Relaxed structures: Fm-3m LiH(100) on P4mm BaTiO3(100)

2 cells of LiH(100) on 1 of BaTiO3(100), with [010] along [010]; the film is strained by +1.2% and −0.4% in the plane and +0.0% along its normal. The learned potential PET-MAD placed the film on the substrate, for up to three pairs of terminations. DFT then relaxed up to 6 Å on each side of the interface, with the rest of the substrate held and the rest of the film rigid, and the same atoms of each slab alone.

The interface (5 Ba, 18 H, 18 Li, 15 O and 5 Ti atoms), relaxed in r2SCAN+rVV10:
61
Lattice="3.9762 0 0 0 4.0379 0 0 0 50.4" pbc="T T F"
Ba 0.01 0.02 7.341
O 1.981 1.968 7.296
O 3.968 1.98 9.207
Ti 2.004 2.074 9.189
O 1.986 3.969 9.199
Ba 0.004 0.014 11.246
O 1.986 1.972 11.236
O 0 1.974 13.207
Ti 1.988 2.087 13.207
O 1.988 3.953 13.207
Ba 0 0.013 15.195
O 1.988 1.974 15.195
O 0 1.974 17.183
Ti 1.988 2.087 17.183
O 1.988 3.953 17.183
Ba 0 0.013 19.171
O 1.988 1.974 19.171
Ti 1.927 2.099 21.146
O 0.041 1.972 21.158
O 2.001 3.943 21.158
O 2.016 1.96 23.137
Ba 3.953 0.016 23.204
Ti 1.906 2.109 25.055
O 0.065 1.956 25.158
O 2.012 3.918 25.152
H 2.021 1.949 26.999
Li 0.002 1.953 27.164
Li 2.017 4.013 27.161
H 0.025 3.98 27.399
H 0.022 1.963 29.247
Li 0.024 3.981 29.221
Li 2.009 1.967 29.323
H 2.012 3.985 29.255
Li 0.024 1.962 31.258
H 2.012 1.963 31.257
H 0.024 3.981 31.264
Li 2.012 3.982 31.256
H 0.025 1.962 33.253
Li 2.013 1.962 33.253
Li 0.025 3.981 33.253
H 2.013 3.981 33.253
Li 0.025 1.962 35.248
H 2.013 1.962 35.248
H 0.025 3.981 35.248
Li 2.013 3.981 35.248
H 0.025 1.962 37.243
Li 2.013 1.962 37.243
Li 0.025 3.981 37.243
H 2.013 3.981 37.243
Li 0.025 1.962 39.238
H 2.013 1.962 39.238
H 0.025 3.981 39.238
Li 2.013 3.981 39.238
H 0.027 1.963 41.214
Li 2.014 1.963 41.217
Li 0.025 3.982 41.217
H 2.015 3.982 41.214
Li 0.028 1.962 43.135
Li 2.016 3.981 43.135
H 2.017 1.962 43.198
H 0.029 3.981 43.198

The strained slab of Fm-3m LiH(100) alone (18 H and 18 Li atoms), relaxed in r2SCAN+rVV10:
36
Lattice="3.9762 0 0 0 4.0379 0 0 0 30.24" pbc="T T F"
Li 0.033 1.959 7.206
H 2.021 1.959 7.157
H 0.032 3.978 7.157
Li 2.021 3.978 7.206
H 0.032 1.959 9.149
Li 2.019 1.959 9.145
Li 0.031 3.978 9.145
H 2.02 3.978 9.149
Li 0.03 1.958 11.129
H 2.019 1.959 11.131
H 0.031 3.978 11.131
Li 2.018 3.977 11.129
H 0.03 1.958 13.108
Li 2.018 1.958 13.108
Li 0.03 3.977 13.108
H 2.018 3.977 13.108
Li 0.03 1.958 15.103
H 2.018 1.958 15.103
H 0.03 3.977 15.103
Li 2.018 3.977 15.103
H 0.03 1.958 17.098
Li 2.018 1.958 17.098
Li 0.03 3.977 17.098
H 2.018 3.977 17.098
Li 0.03 1.958 19.093
H 2.018 1.958 19.093
H 0.03 3.977 19.093
Li 2.018 3.977 19.093
H 0.032 1.96 21.069
Li 2.018 1.959 21.072
Li 0.03 3.978 21.072
H 2.02 3.979 21.069
Li 0.033 1.958 22.99
Li 2.021 3.977 22.99
H 2.021 1.959 23.053
H 0.033 3.978 23.053

The interface (5 Ba, 18 H, 18 Li, 15 O and 5 Ti atoms), relaxed in r2SCAN+rVV10:
61
Lattice="3.9762 0 0 0 4.0379 0 0 0 50.4" pbc="T T F"
O 0.096 1.929 7.037
O 2.035 3.887 7.059
Ti 1.912 2.096 7.17
Ba 3.957 0.009 8.97
O 2.011 1.966 9.05
O 0.048 1.962 11.037
O 2.007 3.935 11.04
Ti 1.919 2.101 11.055
Ba 0 0.013 13.023
O 1.988 1.974 13.023
O 0 1.974 15.011
Ti 1.988 2.087 15.011
O 1.988 3.953 15.011
Ba 0 0.013 16.999
O 1.988 1.974 16.999
O 0 1.974 18.987
Ti 1.988 2.087 18.987
O 1.988 3.953 18.987
Ba 0.001 0.01 20.947
O 1.988 1.972 20.962
O 3.976 1.982 22.969
Ti 1.994 2.073 22.987
O 1.989 3.966 22.972
Ba 0.004 0.008 24.848
O 1.99 1.973 24.9
Li 1.995 1.984 26.857
H 1.997 3.995 27.344
H 0.008 1.972 27.363
Li 0.01 3.988 27.77
Li 0.011 1.971 29.525
H 0.011 3.99 29.55
Li 1.999 3.991 29.539
H 1.999 1.972 29.57
H 0.012 1.97 31.527
Li 2 1.97 31.514
Li 0.012 3.989 31.544
H 2 3.989 31.526
Li 0.013 1.97 33.523
H 2.001 1.97 33.523
H 0.013 3.989 33.523
Li 2.001 3.989 33.523
H 0.013 1.97 35.518
Li 2.001 1.97 35.518
Li 0.013 3.989 35.518
H 2.001 3.989 35.518
Li 0.013 1.97 37.513
H 2.001 1.97 37.513
H 0.013 3.989 37.513
Li 2.001 3.989 37.513
H 0.013 1.97 39.508
Li 2.001 1.97 39.508
Li 0.013 3.989 39.508
H 2.001 3.989 39.508
Li 0.013 1.971 41.487
H 2.003 1.971 41.484
H 0.015 3.99 41.484
Li 2.001 3.99 41.487
Li 2.004 1.97 43.405
Li 0.016 3.988 43.405
H 0.016 1.97 43.468
H 2.004 3.989 43.468
